Cubic CuTeF6 from first principles

This crystal was derived from AgTeF6 (Fm-3m; itself a constructed crystal) by replacing Ag by Cu.

r2SCAN: meta-GGA DFT (our DFT code), gave the structure
PBEsol: plane-wave DFT (our DFT code), relaxed for itself
SevenNet-0: machine-learned potential, relaxed for itself
optB88-vdW: plane-wave DFT (Quantum ESPRESSO), relaxed for itself

Computing times, on virtual CPUs of a shared AMD EPYC server
Method | k-points | One run
r2SCAN (our DFT code) | 7×7×7 | 17 s on 1 CPU
r2SCAN (VASP) | 7×7×7 | not given
PBEsol (our DFT code) | 7×7×7 | 11 s on 1 CPU
optB88-vdW (Quantum ESPRESSO) | 7×7×7 | not given
r2SCAN+D3(BJ) (GPAW) | 7×7×7 | not given
r2SCAN-L (VASP) | 7×7×7 | not given
HSE06 (our DFT code) | 6×6×6 | 27 s on 4 CPUs
HSEsol (our DFT code) | 6×6×6 | 32 s on 4 CPUs
SevenNet-0 | n/a | under 1 s on 1 CPU
One run is the wall time to compute the 8-atom cell from scratch, at fixed geometry with those k-points, plus any analysis of its bands, orbitals and charges, which differs between methods.

A machine-learned potential finds that this structure, once disturbed, distorts and gains at least 17 meV per atom. The density of states is a broadened average over interpolated bands, and can be 20% or more from the value at the Fermi level itself.

data_CuTeF6
_symmetry_space_group_name_H-M 'Fm-3m'
_symmetry_Int_Tables_number 225
_cell_length_a 8.127
_cell_length_b 8.127
_cell_length_c 8.127
_cell_angle_alpha 90
_cell_angle_beta 90
_cell_angle_gamma 90
loop_
_atom_site_label
_atom_site_fract_x
_atom_site_fract_y
_atom_site_fract_z
F1 0 0 0.2494
Cu1 0 0 0
Te1 0 0 0.5

At 0 K, PBEsol finds no imaginary vibration at the zone centre, though SevenNet-0 finds it unstable, with imaginary vibration at the zone centre (down to 33i cm⁻¹).

Property | r2SCAN | PBEsol | SevenNet-0 | optB88-vdW
Formation energy (eV/atom) | −1.944 | −1.827 | −1.812 | n/a
Volume per atom (Å³) | 16.77 | 16.77 | 17.27 | 17.46
Bulk modulus (GPa) | n/a | 76 | 72 | n/a
Density of states at E_F (states/eV per atom) | 0.19 | 0.20 | n/a | 0.27
Shear modulus (GPa) | n/a | 23 | 21 | n/a
Debye temperature from elasticity (K) | n/a | 323 | 309 | n/a

It has no band gap in r2SCAN, and the states at the Fermi level are mainly Cu d and F p. It has none in HSE06 or HSEsol either.